Relaxed structures from a DFT study of these cases:
- an In vacancy with added H near the interface of amorphous Al2O3 on amorphous In3GaZn2O8
- an In vacancy near the interface of amorphous Al2O3 on amorphous In3GaZn2O8

They can include metastable forms and reference structures, such as a clean host or a free molecule. Learned potentials proposed many of the starting structures, and made any amorphous part.

A periodic cell (Al52Ga10In29O158Zn20, charge +2, net moment 1 μB), relaxed in r2SCAN:
269
Lattice="11 0 0 0 11 0 0 0 26.1985" pbc="T T T"
O 7.528 9.507 0.247
O 0.318 10.087 0.219
In 8.24 3.559 0.395
O 5.534 7.177 0.621
In 2.549 3.789 0.651
Zn 6.936 0.273 0.825
Zn 3.585 0.384 0.783
O 9.211 5.222 1.029
Ga 5.719 5.293 1.066
In 3.464 7.492 1.125
In 9.387 9.14 1.067
O 5.963 3.239 1.167
O 1.313 7.761 1.176
O 3.841 5.254 1.443
In 0.082 6.061 1.425
Zn 0.045 2.491 1.627
O 9.18 2.288 1.719
O 3.26 9.717 1.75
O 3.279 2.087 1.928
Zn 1.326 9.735 1.967
O 1.025 4.044 2.293
O 5.835 0.184 2.436
O 9.426 7.54 2.413
O 0.857 0.841 2.545
O 8.825 10.58 2.537
Zn 8.439 5.788 2.72
In 5.312 2.186 2.815
O 6.508 5.663 2.786
O 3.914 7.31 3.196
Ga 10.305 0.161 3.449
Zn 4.067 5.236 3.44
Ga 2.312 1.592 3.478
Zn 8.846 2.803 3.523
O 0.549 6.568 3.647
O 0.207 9.499 3.633
In 4.25 9.511 3.587
O 7.144 2.052 3.967
O 9.414 4.566 4.045
Ga 10.172 7.791 4.116
In 7.239 10.755 4.108
O 4.677 3.584 4.25
O 6.131 8.983 4.191
O 3.526 0.431 4.291
In 0.622 4.496 4.348
Zn 2.293 7.178 4.329
O 10.051 1.564 4.574
In 6.362 6.947 4.551
O 1.746 2.627 4.903
O 2.616 5.337 4.865
O 8.502 7.176 5.008
O 2.879 8.812 5.237
Zn 1.108 9.573 5.385
O 8.816 10.209 5.529
In 6.293 2.97 5.648
O 6.806 5.086 5.805
O 10.802 8.155 5.92
O 6.316 0.528 5.954
Zn 4.288 0.548 6.052
In 8.928 5.084 6.069
In 3.155 3.907 6.189
O 5.03 7.036 6.183
In 9.165 1.075 6.397
O 0.069 4.899 6.361
Zn 1.127 1.649 6.526
O 4.529 2.395 6.653
O 8.098 2.988 6.775
In 8.828 8.465 6.8
O 1.1 10.724 6.893
Zn 0.356 6.634 7.09
In 3.81 8.349 7.127
Zn 5.752 5.697 7.339
O 10.536 2.07 7.536
O 2.131 2.837 7.743
O 9.294 6.508 7.684
O 4.301 10.379 7.696
O 1.742 7.828 7.911
O 7.131 8.845 7.943
In 6.425 10.814 7.927
O 4.192 4.72 8.07
Ga 0.917 9.526 8.248
O 8.411 0.471 8.341
In 4.047 2.596 8.716
In 8.025 2.538 8.826
O 10.167 9.222 8.867
O 6.044 1.73 8.956
In 0.406 3.116 9.054
Zn 8.54 5.669 9.248
O 6.507 5.904 9.15
O 4.336 8.031 9.211
O 9.35 3.937 9.679
In 6.492 8.02 9.747
Zn 2.238 7.579 9.891
O 1.837 9.739 9.859
In 4.001 10.092 9.969
In 9.349 0.009 10.148
O 3.359 1.145 10.092
In 4.602 5.403 10.094
O 10.835 1.435 10.362
O 1.866 3.689 10.392
Ga 10.148 8.063 10.371
O 8.478 7.253 10.483
Zn 1.503 0.54 10.606
O 0.475 6.886 10.621
O 6.097 9.964 10.582
O 4.696 3.386 10.693
O 8.034 1.623 10.872
Zn 6.038 1.855 10.954
O 3.1 6.364 11.073
Ga 3.083 2.683 11.542
O 9.964 9.554 11.553
O 5.995 6.567 11.656
In 9.329 2.904 11.842
In 1.477 5.282 11.813
O 3.789 9.64 12.072
Zn 8.123 6.316 12.161
O 2.106 1.232 12.341
O 10.863 4.064 12.442
O 8.005 4.495 12.558
Zn 5.53 10.361 12.606
O 5.359 1.312 12.655
O 2.898 3.981 12.846
O 5.146 6.781 12.753
O 10.044 1.39 13.296
O 5.357 7.924 13.338
Ga 9.961 9.057 13.322
O 8.592 7.757 13.382
In 2.39 9.688 13.457
Ga 0.856 1.481 13.622
O 0.681 8.4 13.705
O 1.011 5.691 14.064
Ga 5.915 2.137 14.16
Al 0.015 4.266 14.171
O 5.736 3.974 14.254
Al 7.591 4.247 14.26
Zn 3.871 4.475 14.312
O 7.731 2.442 14.455
O 6.291 10.282 14.508
O 1.282 10.97 14.605
In 7.152 8.401 14.694
O 0.932 2.896 14.766
O 9.432 9.942 14.86
O 9.453 4.546 14.968
Al 0.757 7.138 14.955
In 9.168 1.103 15.21
O 7.319 5.809 15.298
O 3.06 9.243 15.47
O 5.236 1.541 15.828
O 4.051 5.869 15.766
O 10.189 7.277 15.808
Al 9.001 5.957 15.972
O 5.61 7.696 16.037
Al 6.112 0.005 16.145
Al 3.669 7.67 16.12
O 1.949 6.941 16.213
Al 1.885 10.478 16.242
O 3.042 3.568 16.257
Al 5.785 5.85 16.349
Al 9.782 8.979 16.345
Al 1.242 2.641 16.535
O 7.767 0.393 16.704
O 10.393 2.057 16.707
Al 2.336 5.201 16.658
O 8.095 8.482 16.669
O 2.109 1.129 16.825
Al 4.555 2.849 16.903
O 0.339 9.683 16.913
O 0.642 4.348 16.992
O 5.745 4.188 17.149
O 5.481 9.856 17.348
Al 9.757 3.554 17.425
O 8.874 5.133 17.512
Al 6.554 8.281 17.544
O 8.018 2.864 17.833
O 3.854 7.79 17.939
O 6.62 6.399 17.965
Al 7.244 4.448 18.122
O 2.627 10.221 18.102
Al 7.883 1.186 18.302
O 4.239 2.031 18.409
O 2.544 5.338 18.413
Al 4.141 9.453 18.426
Al 2.559 1.138 18.67
O 1.433 2.596 18.707
Al 0.844 9.625 18.657
Al 2.696 6.968 19.009
Al 1.112 4.395 19.084
O 6.467 0.579 19.173
O 10.205 3.499 19.186
O 1.328 8.02 19.177
O 10.145 9.111 19.238
O 9.332 0.857 19.298
O 6.799 8.559 19.277
O 0.029 5.774 19.429
O 0.843 0.23 19.496
Al 10.89 1.844 19.487
Al 7.197 6.807 19.712
O 7.492 4.765 19.867
Al 10.65 7.46 19.913
Al 5.086 1.565 19.953
Al 9.426 5.057 19.97
O 8.913 6.832 20.025
O 4.526 9.388 20.179
O 3.366 0.884 20.343
Al 6.37 10.015 20.347
Al 9.45 10.354 20.253
O 3.423 6.795 20.585
O 1.831 4.326 20.88
O 5.914 6.414 20.887
O 5.899 2.865 20.956
O 7.964 10.243 21.099
O 0.448 1.92 21.217
Al 6.102 4.659 21.344
Al 0.949 0.212 21.445
O 5.552 0.405 21.4
Al 4.818 7.78 21.362
O 2.072 9.854 21.531
Al 3.783 10.524 21.502
O 9.822 4.661 21.641
O 0.134 7.457 21.623
Al 2.918 5.509 21.67
O 10.413 10.417 21.705
O 6.159 8.822 21.99
Al 1.342 3.114 22.079
O 4.338 4.588 22.217
Al 6.483 1.718 22.314
Al 1.68 8.185 22.404
Al 0.084 5.788 22.544
O 3.593 8.312 22.605
O 8.146 2.313 22.696
Al 7.542 9.608 22.697
O 7.159 4.877 22.835
O 1.859 6.324 22.816
O 2.734 2.424 22.991
Al 8.791 4.11 22.982
O 0.618 4.064 23.329
O 3.955 10.946 23.305
O 0.981 0.443 23.409
Al 10.444 10.042 23.424
Al 4.106 3.412 23.524
O 8.973 8.933 23.486
O 7.005 0.115 23.592
O 5.558 2.414 23.694
O 9.79 5.912 23.78
Al 2.609 0.876 23.884
O 0.726 8.837 23.866
O 4.978 6.475 24.04
Al 6.517 5.789 24.239
Al 4.102 7.93 24.235
Al 8.503 1.518 24.273
Al 9.214 7.406 24.433
Al 5.379 10.831 24.374
O 9.809 0.351 24.571
O 9.315 3.384 24.607
O 7.514 7.145 24.849
O 5.339 9.124 24.835
Al 0.045 3.872 24.966
O 3.969 3.415 25.304
Al 0.492 0.631 25.389
O 2.776 8.054 25.366
O 2.308 0.626 25.559
Al 5.654 2.62 25.605
O 6.549 4.63 25.578
Al 0.985 8.427 25.634
O 7.428 1.818 25.67
O 5.152 0.8 25.846
O 10.236 7.781 25.813
Al 6.507 8.237 25.84
O 0.434 2.359 25.87
O 0.985 4.981 25.971

A periodic cell (Al52Ga10In29O158Zn20, charge +2, net moment 1 μB), relaxed in r2SCAN:
269
Lattice="11 0 0 0 11 0 0 0 26.1985" pbc="T T T"
O 7.534 9.509 0.242
O 0.321 10.089 0.213
In 8.235 3.558 0.4
O 5.529 7.175 0.614
In 2.544 3.774 0.66
Zn 6.964 0.281 0.833
Zn 3.593 0.375 0.781
O 9.209 5.22 1.023
Ga 5.715 5.29 1.067
In 3.458 7.484 1.122
In 9.395 9.146 1.062
O 5.962 3.231 1.171
O 1.311 7.761 1.17
O 3.838 5.245 1.442
In 0.08 6.057 1.414
Zn 0.039 2.447 1.64
O 9.168 2.274 1.711
O 3.261 9.711 1.746
O 3.278 2.069 1.93
Zn 1.325 9.745 1.965
O 1.021 4.008 2.286
O 5.848 0.171 2.432
O 9.435 7.532 2.388
O 8.827 10.578 2.534
O 0.851 0.81 2.576
Zn 8.44 5.783 2.72
In 5.309 2.17 2.819
O 6.508 5.661 2.78
O 3.921 7.299 3.188
Zn 4.072 5.225 3.44
Ga 10.287 0.124 3.505
Ga 2.32 1.566 3.484
Zn 8.843 2.784 3.518
O 0.554 6.538 3.621
O 0.211 9.47 3.627
In 4.25 9.498 3.582
O 7.14 2.035 3.974
O 9.414 4.548 4.034
Ga 10.188 7.769 4.087
In 7.235 10.747 4.116
O 6.123 8.98 4.221
O 3.573 0.434 4.287
O 4.684 3.576 4.251
In 0.62 4.468 4.335
Zn 2.294 7.155 4.314
O 10.054 1.571 4.585
In 6.358 6.936 4.551
O 1.75 2.602 4.905
O 2.608 5.313 4.851
O 8.511 7.152 4.966
O 2.869 8.796 5.212
Zn 1.105 9.554 5.385
O 8.884 10.209 5.457
In 6.299 2.959 5.656
O 6.813 5.079 5.794
O 10.814 8.118 5.895
O 6.385 0.526 6.014
Zn 4.34 0.527 6.055
In 8.935 5.065 6.058
O 4.976 6.972 6.145
In 3.151 3.882 6.174
In 9.129 1.069 6.393
O 0.078 4.872 6.352
Zn 1.11 1.632 6.522
O 4.534 2.383 6.65
In 8.847 8.45 6.732
O 8.108 3.002 6.777
O 1.097 10.706 6.889
Zn 0.359 6.609 7.083
In 3.806 8.326 7.096
Zn 5.736 5.664 7.317
O 10.525 2.04 7.546
O 2.13 2.817 7.741
O 9.31 6.493 7.664
O 4.277 10.346 7.657
O 7.112 8.771 7.771
O 1.732 7.816 7.904
In 6.419 10.768 8.011
O 4.176 4.711 8.071
O 8.411 0.461 8.341
Ga 0.926 9.52 8.251
In 4.051 2.597 8.714
In 8.025 2.536 8.823
O 10.178 9.229 8.869
O 6.05 1.777 8.959
In 0.407 3.11 9.04
O 6.515 5.868 9.126
Zn 8.558 5.66 9.228
O 4.318 7.965 9.185
In 6.506 7.992 9.604
O 9.358 3.931 9.683
Zn 2.239 7.544 9.863
O 1.853 9.73 9.867
In 4.007 10.072 9.932
In 9.364 0.017 10.137
O 3.379 1.138 10.094
In 4.593 5.412 10.082
O 6.124 10.019 10.158
O 10.851 1.437 10.371
O 1.857 3.693 10.392
O 8.472 7.263 10.446
Ga 10.148 8.067 10.361
Zn 1.524 0.551 10.591
O 0.47 6.884 10.62
O 4.688 3.395 10.707
O 8.037 1.62 10.879
Zn 6.03 1.83 10.949
O 3.096 6.366 11.091
Ga 3.079 2.701 11.54
O 9.966 9.557 11.55
O 5.992 6.608 11.625
In 9.326 2.918 11.833
In 1.467 5.284 11.812
Zn 8.103 6.345 12.127
O 3.81 9.681 12.081
O 2.116 1.236 12.343
O 10.862 4.066 12.455
O 8.012 4.527 12.556
O 5.378 1.361 12.698
O 5.168 6.843 12.724
O 2.884 3.983 12.859
Zn 5.276 10.472 12.965
O 10.04 1.403 13.299
O 5.423 7.981 13.312
Ga 9.938 9.071 13.317
O 8.583 7.767 13.375
In 2.332 9.668 13.421
Ga 0.855 1.495 13.612
O 0.658 8.395 13.695
O 1.016 5.698 14.078
Ga 5.935 2.204 14.2
Al 0.018 4.275 14.181
O 5.75 4.034 14.267
Al 7.617 4.293 14.262
Zn 3.873 4.512 14.298
O 7.747 2.487 14.481
O 6.289 10.296 14.599
O 1.273 10.974 14.59
In 7.16 8.398 14.711
O 0.926 2.898 14.773
O 9.419 9.954 14.86
O 9.457 4.576 14.974
Al 0.75 7.146 14.961
In 9.177 1.124 15.217
O 7.329 5.847 15.309
O 3.059 9.251 15.437
O 4.048 5.887 15.762
O 10.187 7.3 15.815
O 5.25 1.573 15.851
Al 9.008 5.979 15.989
O 5.605 7.713 16.046
Al 3.666 7.686 16.12
Al 6.123 0.044 16.218
O 1.945 6.96 16.218
Al 1.888 10.489 16.228
O 3.037 3.584 16.264
Al 5.784 5.865 16.35
Al 9.778 9.002 16.351
Al 1.246 2.653 16.542
O 7.789 0.417 16.728
O 10.395 2.07 16.72
Al 2.327 5.216 16.657
O 8.092 8.503 16.682
O 2.115 1.137 16.816
Al 4.547 2.877 16.92
O 0.341 9.7 16.906
O 0.635 4.363 16.986
O 5.744 4.208 17.156
Al 9.765 3.573 17.432
O 5.478 9.869 17.378
O 8.88 5.152 17.524
Al 6.551 8.292 17.557
O 8.024 2.887 17.844
O 3.85 7.799 17.94
O 6.622 6.413 17.971
Al 7.246 4.469 18.129
O 2.627 10.227 18.09
Al 7.898 1.214 18.324
O 4.238 2.046 18.416
O 2.541 5.349 18.412
Al 4.132 9.458 18.441
Al 2.56 1.144 18.669
O 1.438 2.608 18.698
Al 0.846 9.638 18.652
Al 2.693 6.976 19.013
Al 1.113 4.406 19.093
O 6.472 0.598 19.172
O 10.217 3.514 19.191
O 1.329 8.034 19.177
O 10.146 9.126 19.233
O 9.341 0.874 19.314
O 6.802 8.567 19.287
O 0.032 5.789 19.429
O 0.853 0.242 19.49
Al 10.898 1.855 19.49
Al 7.2 6.818 19.723
O 7.497 4.781 19.873
Al 10.653 7.474 19.916
Al 5.088 1.576 19.959
Al 9.43 5.071 19.974
O 8.917 6.846 20.031
O 4.525 9.392 20.186
O 3.369 0.887 20.34
Al 9.453 10.364 20.257
Al 6.371 10.023 20.353
O 3.423 6.802 20.587
O 1.832 4.333 20.882
O 5.914 6.421 20.892
O 5.904 2.873 20.958
O 7.966 10.252 21.101
O 0.457 1.928 21.216
O 5.554 0.413 21.398
Al 6.103 4.666 21.352
Al 4.819 7.785 21.37
Al 0.955 0.22 21.451
O 2.075 9.861 21.529
Al 3.786 10.531 21.506
O 9.829 4.667 21.64
O 0.138 7.466 21.624
Al 2.92 5.515 21.674
O 10.419 10.423 21.705
O 6.161 8.83 21.99
Al 1.345 3.122 22.085
O 4.339 4.592 22.218
Al 6.489 1.724 22.32
Al 1.684 8.193 22.406
Al 0.085 5.795 22.547
O 3.593 8.318 22.608
O 8.151 2.323 22.697
Al 7.543 9.616 22.699
O 7.162 4.884 22.839
O 1.859 6.329 22.818
O 2.738 2.431 22.991
Al 8.798 4.126 22.988
O 0.618 4.068 23.335
O 3.96 10.952 23.305
O 0.988 0.453 23.405
Al 10.443 10.043 23.422
Al 4.108 3.419 23.53
O 8.973 8.935 23.482
O 7.003 0.121 23.587
O 5.56 2.421 23.695
O 9.78 5.914 23.773
Al 2.617 0.884 23.885
O 0.73 8.846 23.864
O 4.979 6.478 24.029
Al 6.516 5.791 24.244
Al 4.105 7.933 24.237
Al 8.516 1.535 24.275
Al 9.21 7.408 24.432
Al 5.384 10.833 24.377
O 9.814 0.355 24.564
O 9.32 3.385 24.61
O 5.342 9.126 24.836
O 7.513 7.148 24.852
Al 0.051 3.865 24.974
O 3.966 3.411 25.308
Al 0.498 0.629 25.384
O 2.776 8.054 25.363
O 2.313 0.625 25.558
Al 5.654 2.618 25.609
O 6.543 4.629 25.58
Al 0.987 8.429 25.632
O 7.432 1.819 25.666
O 5.155 0.801 25.847
O 10.239 7.784 25.803
Al 6.508 8.24 25.845
O 0.437 2.352 25.876
O 0.989 4.978 25.972

A periodic cell (Al52Ga10In29O158Zn20, charge +1), relaxed in r2SCAN:
269
Lattice="11 0 0 0 11 0 0 0 26.1985" pbc="T T T"
O 7.52 9.501 0.248
O 0.308 10.088 0.211
In 8.22 3.55 0.392
O 5.515 7.171 0.614
In 2.528 3.768 0.665
Zn 6.947 0.275 0.835
Zn 3.57 0.377 0.783
O 9.196 5.214 1.007
Ga 5.7 5.284 1.064
In 3.445 7.484 1.121
In 9.385 9.15 1.068
O 5.941 3.221 1.169
O 1.299 7.76 1.166
O 3.824 5.241 1.443
In 0.067 6.053 1.406
Zn 0.024 2.417 1.647
O 9.149 2.272 1.706
O 3.249 9.712 1.748
O 3.262 2.065 1.935
Zn 1.312 9.758 1.967
O 1.006 3.987 2.281
O 5.839 0.167 2.434
O 9.434 7.523 2.377
O 8.824 10.577 2.541
O 0.839 0.8 2.603
Zn 8.436 5.774 2.71
In 5.294 2.165 2.825
O 6.504 5.662 2.767
O 3.923 7.302 3.179
Zn 4.082 5.227 3.446
Ga 2.311 1.565 3.5
Zn 8.835 2.789 3.513
Ga 10.267 0.102 3.557
O 0.56 6.529 3.601
O 0.211 9.459 3.624
In 4.251 9.504 3.58
O 7.133 2.038 3.966
O 9.415 4.554 4.022
Ga 10.197 7.758 4.074
In 7.231 10.761 4.124
O 6.125 8.988 4.226
O 3.59 0.447 4.288
O 4.687 3.576 4.252
In 0.626 4.461 4.328
Zn 2.296 7.152 4.304
In 6.371 6.94 4.544
O 10.053 1.596 4.583
O 2.611 5.311 4.843
O 1.756 2.606 4.923
O 8.519 7.166 4.954
O 2.87 8.795 5.195
Zn 1.112 9.554 5.391
O 8.924 10.243 5.427
In 6.3 2.957 5.662
O 6.828 5.078 5.758
O 10.828 8.117 5.876
O 6.401 0.552 6.021
Zn 4.339 0.542 6.071
In 8.944 5.07 6.051
O 4.964 6.94 6.107
In 3.148 3.908 6.205
O 0.09 4.888 6.331
In 9.148 1.097 6.405
Zn 1.12 1.657 6.558
O 4.53 2.4 6.667
In 8.877 8.468 6.718
O 8.116 3.022 6.775
O 1.1 10.726 6.88
Zn 0.371 6.62 7.084
In 3.825 8.31 7.074
Zn 5.748 5.647 7.292
O 10.53 2.08 7.567
O 9.341 6.505 7.64
O 4.3 10.318 7.617
O 7.128 8.784 7.715
O 2.132 2.842 7.774
O 1.74 7.842 7.891
In 6.429 10.784 8.019
O 4.165 4.744 8.075
O 8.424 0.482 8.339
Ga 0.957 9.559 8.266
In 4.058 2.638 8.752
In 8.043 2.567 8.83
O 10.201 9.265 8.858
O 6.072 1.83 8.964
In 0.429 3.123 9.093
O 6.574 5.818 9.052
O 4.357 7.926 9.141
Zn 8.6 5.661 9.21
In 6.562 7.971 9.553
O 9.394 3.94 9.697
Zn 2.228 7.571 9.851
O 1.877 9.738 9.881
In 4.04 10.03 9.925
O 3.485 1.079 10.028
In 9.415 0.058 10.133
In 4.602 5.527 10.075
O 6.147 10.01 10.096
O 10.947 1.414 10.362
O 1.873 3.805 10.413
O 8.513 7.272 10.392
Ga 10.152 8.109 10.356
Zn 1.674 0.631 10.616
O 0.462 6.919 10.607
O 4.679 3.471 10.728
O 8.063 1.64 10.871
Zn 6.01 1.832 10.938
O 3.08 6.442 11.11
O 6.03 6.756 11.428
Ga 3.089 2.958 11.648
O 9.94 9.577 11.551
In 1.421 5.392 11.848
In 9.306 2.951 11.864
Zn 7.991 6.395 12.07
O 3.755 9.786 12.107
O 2.181 1.472 12.331
O 5.332 7.691 12.281
O 10.899 4.031 12.461
O 8.041 4.579 12.564
O 5.417 1.421 12.707
O 2.965 4.264 12.932
Zn 5.194 10.561 13.017
O 10.06 1.427 13.29
O 8.465 7.815 13.345
Ga 9.835 9.093 13.318
In 2.292 9.539 13.429
Ga 0.885 1.54 13.595
O 5.248 7.103 13.574
O 0.565 8.398 13.719
Zn 4.294 5.239 13.788
O 0.902 5.754 14.044
Ga 5.905 2.295 14.213
Al 10.994 4.285 14.19
O 5.799 4.118 14.25
Al 7.644 4.334 14.27
O 7.74 2.519 14.476
O 1.334 10.992 14.52
In 6.903 8.192 14.62
O 6.194 10.178 14.594
O 0.908 2.92 14.793
O 9.429 10.018 14.851
O 9.438 4.599 15.008
Al 0.683 7.155 14.996
In 9.169 1.149 15.203
O 7.305 5.856 15.376
O 2.995 9.195 15.451
O 5.237 1.562 15.823
O 4.005 5.834 15.814
O 10.132 7.317 15.846
Al 8.972 5.996 16.047
O 5.516 7.671 16.13
Al 6.097 0.004 16.18
O 1.899 6.909 16.219
Al 3.608 7.637 16.155
Al 1.832 10.472 16.193
Al 9.688 9.026 16.315
O 2.953 3.502 16.409
Al 5.73 5.821 16.415
Al 1.246 2.649 16.561
Al 2.364 5.167 16.636
O 8.009 8.497 16.611
O 7.753 0.408 16.704
O 10.369 2.056 16.725
O 2.046 1.093 16.825
Al 4.499 2.839 16.917
O 0.287 9.691 16.885
O 0.582 4.344 17.034
O 5.71 4.162 17.192
Al 9.762 3.57 17.434
O 5.44 9.869 17.383
Al 6.525 8.293 17.55
O 8.859 5.142 17.57
O 8.008 2.87 17.843
O 6.595 6.381 18.002
O 3.786 7.789 17.967
Al 7.222 4.436 18.149
O 2.583 10.205 18.104
Al 7.872 1.194 18.304
O 4.22 1.964 18.404
O 2.509 5.34 18.412
Al 4.093 9.445 18.44
Al 0.797 9.621 18.629
Al 2.525 1.109 18.663
O 1.409 2.575 18.723
Al 2.634 6.959 19.022
Al 1.079 4.391 19.059
O 6.464 0.579 19.187
O 10.186 3.494 19.206
O 1.276 8.025 19.182
O 10.098 9.109 19.229
O 9.31 0.859 19.31
O 6.782 8.556 19.283
O 0.005 5.775 19.446
O 0.807 0.211 19.502
Al 10.869 1.839 19.493
Al 7.169 6.805 19.725
O 7.466 4.748 19.897
Al 10.616 7.461 19.919
Al 5.058 1.545 19.954
Al 9.404 5.051 19.972
O 8.883 6.826 20.045
O 4.503 9.379 20.188
Al 6.352 10.011 20.347
Al 9.428 10.354 20.256
O 3.33 0.868 20.355
O 3.381 6.796 20.593
O 1.805 4.318 20.881
O 5.881 6.407 20.893
O 5.862 2.853 20.959
O 7.944 10.237 21.106
O 0.426 1.905 21.226
Al 6.08 4.65 21.345
Al 0.931 0.198 21.436
O 5.527 0.393 21.403
Al 4.788 7.775 21.36
O 2.05 9.84 21.542
Al 3.759 10.511 21.509
O 9.8 4.655 21.647
O 0.109 7.452 21.63
Al 2.891 5.498 21.671
O 10.394 10.406 21.707
O 6.139 8.81 21.992
Al 1.32 3.106 22.077
O 4.313 4.582 22.222
Al 6.456 1.71 22.312
Al 1.659 8.173 22.406
Al 0.061 5.778 22.545
O 3.575 8.304 22.61
O 8.119 2.305 22.692
Al 7.519 9.597 22.699
O 7.135 4.868 22.839
O 1.834 6.314 22.821
O 2.714 2.416 22.991
Al 8.767 4.101 22.982
O 0.597 4.051 23.333
O 3.936 10.936 23.311
O 0.961 0.433 23.418
Al 10.423 10.03 23.423
Al 4.083 3.406 23.528
O 8.951 8.923 23.486
O 6.984 0.107 23.591
O 5.534 2.404 23.696
O 9.771 5.904 23.785
Al 2.592 0.87 23.884
O 0.708 8.83 23.866
O 4.958 6.464 24.045
Al 6.497 5.781 24.243
Al 4.091 7.925 24.237
Al 8.482 1.511 24.269
Al 9.197 7.398 24.435
Al 5.363 10.824 24.378
O 9.785 0.341 24.565
O 9.295 3.371 24.602
O 5.33 9.117 24.835
O 7.497 7.136 24.851
Al 0.026 3.858 24.971
O 3.947 3.403 25.308
Al 0.474 0.625 25.375
O 2.764 8.056 25.362
O 2.293 0.63 25.56
Al 5.631 2.608 25.611
O 6.527 4.619 25.579
Al 0.971 8.427 25.633
O 7.408 1.808 25.665
O 5.135 0.791 25.849
O 10.222 7.784 25.807
Al 6.497 8.232 25.845
O 0.405 2.344 25.876
O 0.974 4.968 25.968
